Relaxed crystal structures

BaWNF5 (Cm), relaxed in HSE06:
{"group": "Cm", "cell": {"a": 6.885, "b": 7.77, "c": 4.787, "beta": 101.3}, "sites": [["Ba", "2a", 0.5, 0, 0.5], ["W", "2a", 0.0008, 0, 0.9761], ["N", "2a", 0.2257, 0, 0.8887], ["F", "2a", 0.6938, 0, 0.0576], ["F", "4b", 0.0508, 0.1726, 0.2648], ["F", "4b", 0.8709, 0.1692, 0.709]]}

BaWNF5 (P21), relaxed in HSE06:
{"group": "P2_1", "cell": {"a": 8.898, "b": 4.196, "c": 7.416, "beta": 102.06}, "sites": [["Ba", "2a", 0.1737, 0.25, 0.1817], ["W", "2a", 0.2939, 0.8234, 0.7007], ["N", "2a", 0.2952, 0.2243, 0.6971], ["F", "2a", 0.9802, 0.249, 0.8726], ["F", "2a", 0.0797, 0.7465, 0.6441], ["F", "2a", 0.2906, 0.7538, -0.0442], ["F", "2a", 0.5099, 0.7432, 0.7542], ["F", "2a", 0.291, 0.7477, 0.4429]]}

BaWNF5 (P21), relaxed in HSEsol:
{"group": "P2_1", "cell": {"a": 8.795, "b": 4.121, "c": 7.243, "beta": 101.82}, "sites": [["Ba", "2a", 0.1739, 0.25, 0.1835], ["W", "2a", 0.2932, 0.8223, 0.7014], ["N", "2a", 0.2945, 0.2313, 0.6977], ["F", "2a", 0.9847, 0.2489, 0.8693], ["F", "2a", 0.078, 0.7464, 0.6393], ["F", "2a", 0.2866, 0.7536, 0.9605], ["F", "2a", 0.5103, 0.7438, 0.7587], ["F", "2a", 0.2944, 0.7485, 0.4396]]}

BaWNF5 (Pmn21), relaxed in HSE06:
{"group": "Pmn2_1", "cell": {"a": 8.601, "b": 6.793, "c": 4.168}, "sites": [["Ba", "2a", 0, 0.7976, 0.5], ["W", "2a", 0, 0.2535, 0.0511], ["N", "2a", 0, 0.2448, 0.457], ["F", "2a", 0, 0.5499, 0.0038], ["F", "4b", 0.2131, 0.3385, -0.0197], ["F", "4b", 0.1319, 0.0103, -0.007]]}

BaWNF5 (Pna21), relaxed in HSE06:
{"group": "Pna2_1", "cell": {"a": 11.913, "b": 11.575, "c": 4.065}, "sites": [["Ba", "4a", 0.8971, 0.2845, 0.5], ["W", "4a", 0.1587, 0.3364, 0.0508], ["N", "4a", 0.1578, 0.3313, 0.4698], ["F", "4a", 0.1744, 0.5015, 0.9901], ["F", "4a", 0.0035, 0.4018, 0.9996], ["F", "4a", 0.3218, 0.3676, 0.9987], ["F", "4a", 0.0471, 0.2105, 0.9862], ["F", "4a", 0.2433, 0.1884, 0.9904]]}

BaWNF5 (Pna21), relaxed in HSE06:
{"group": "Pna2_1", "cell": {"a": 10.777, "b": 10.625, "c": 4.186}, "sites": [["Ba", "4a", 0.0188, 0.2217, 0.5], ["W", "4a", 0.7563, 0.444, 0.0594], ["N", "4a", 0.7509, 0.4361, 0.4631], ["F", "4a", 0.5693, 0.4513, 0.9983], ["F", "4a", 0.6848, 0.2725, 0.9906], ["F", "4a", 0.8975, 0.3208, -0.0004], ["F", "4a", 0.9076, 0.5402, 1.0059], ["F", "4a", 0.7063, 0.6191, 0.9993]]}

BaWO3F2 (Pmmn), relaxed in HSE06:
{"group": "Pmmn", "origin": 2, "cell": {"a": 3.819, "b": 8.733, "c": 6.192}, "sites": [["Ba", "2a", 0.25, 0.25, 0.1027], ["W", "2b", 0.25, 0.75, 0.4099], ["O", "2a", 0.25, 0.25, 0.648], ["O", "4e", 0.25, 0.6036, 0.598], ["F", "4e", 0.25, 0.6057, 0.1288]]}

BaWO3F2 (Ama2), relaxed in HSE06:
{"group": "Ama2", "cell": {"a": 7.327, "b": 11.095, "c": 5.8}, "sites": [["Ba", "4b", 0.25, 0.2005, 0], ["W", "4a", 0, 0, 0.4864], ["O", "4b", 0.25, 0.0365, 0.5471], ["O", "8c", 0.0381, 0.3805, 0.7956], ["F", "8c", 0.0366, 0.3796, 0.2554]]}

BaWO3F2 (Pmn21), relaxed in HSE06:
{"group": "Pmn2_1", "cell": {"a": 7.311, "b": 10.588, "c": 6.118}, "sites": [["Ba", "2a", 0, 0.0881, 0], ["Ba", "2a", 0, 0.616, 0.4426], ["W", "4b", 0.2493, 0.7431, 0.9642], ["O", "2a", 0, 0.2069, 0.455], ["O", "2a", 0, 0.7203, 0.8692], ["O", "4b", 0.1965, 0.8126, 0.2146], ["O", "4b", 0.2168, 0.4132, 0.5443], ["F", "4b", 0.2025, 0.297, 0.1369], ["F", "4b", 0.2202, 0.9183, 0.8087]]}

BaWO3F2 (Pm), relaxed in r2SCAN:
{"group": "Pm", "cell": {"a": 5.703, "b": 7.342, "c": 5.942, "beta": 110.12}, "sites": [["Ba", "1a", 0.665, 0, 0.428], ["Ba", "1b", 0.2335, 0.5, 0.5829], ["W", "2c", -0.0445, 0.252, 0.0211], ["O", "1a", 0.8565, 0, 0.9875], ["O", "1b", 0.0074, 0.5, 0.9393], ["O", "2c", 0.8054, 0.3082, 0.2232], ["O", "2c", 0.2595, 0.2192, 0.2242], ["F", "2c", 0.0626, 0.1988, 0.7261], ["F", "2c", 0.6217, 0.2763, 0.728]]}

BaWO3F2 (P21), relaxed in r2SCAN:
{"group": "P2_1", "cell": {"a": 5.865, "b": 7.331, "c": 5.692, "beta": 109.45}, "sites": [["Ba", "2a", 0.4284, 0.25, 0.7189], ["W", "2a", 0.9986, -0.0124, 0.9485], ["O", "2a", 0.0262, 0.2488, -0.0779], ["O", "2a", 0.2487, 0.938, 0.8558], ["O", "2a", 0.7519, -0.0311, 0.6702], ["F", "2a", 0.2409, 1.0293, 0.3074], ["F", "2a", 0.7563, 0.0513, 0.1269]]}

BaWO3F2 (P21), relaxed in HSE06:
{"group": "P2_1", "cell": {"a": 5.962, "b": 7.319, "c": 5.776, "beta": 110.93}, "sites": [["Ba", "2a", 0.4236, 0.25, 0.7197], ["W", "2a", 0.9986, 0.9891, 0.948], ["O", "2a", 0.0246, 0.2494, 0.9289], ["O", "2a", 0.245, 0.9427, 0.8617], ["O", "2a", 0.7546, 0.9712, 0.6683], ["F", "2a", 0.2402, 0.0265, 0.3086], ["F", "2a", 0.7578, 0.048, 0.1188]]}

BaWO3F2 (Pbcm), relaxed in r2SCAN:
{"group": "Pbcm", "cell": {"a": 5.723, "b": 10.861, "c": 7.303}, "sites": [["Ba", "4d", 0.2277, 0.0541, 0.25], ["W", "4c", 0.715, 0.25, 0], ["O", "4d", 0.2248, 0.7024, 0.25], ["O", "8e", 0.4778, 0.6291, 0.5494], ["F", "8e", 0.0084, 0.6293, 0.5468]]}

BaWO3F2 (P21/c), relaxed in r2SCAN:
{"group": "P2_1/a", "cell": {"a": 11.711, "b": 7.328, "c": 5.681, "beta": 108.99}, "sites": [["Ba", "4e", 0.4651, 0.2483, 0.7181], ["W", "4e", 0.2493, 0.986, 0.9479], ["O", "4e", 0.2631, 0.2471, 0.9215], ["O", "4e", 0.3744, 0.9361, 0.8539], ["O", "4e", 0.127, 0.9661, 0.6706], ["F", "4e", 0.3703, 0.0275, 0.3077], ["F", "4e", 0.1266, 0.0494, 0.1251]]}
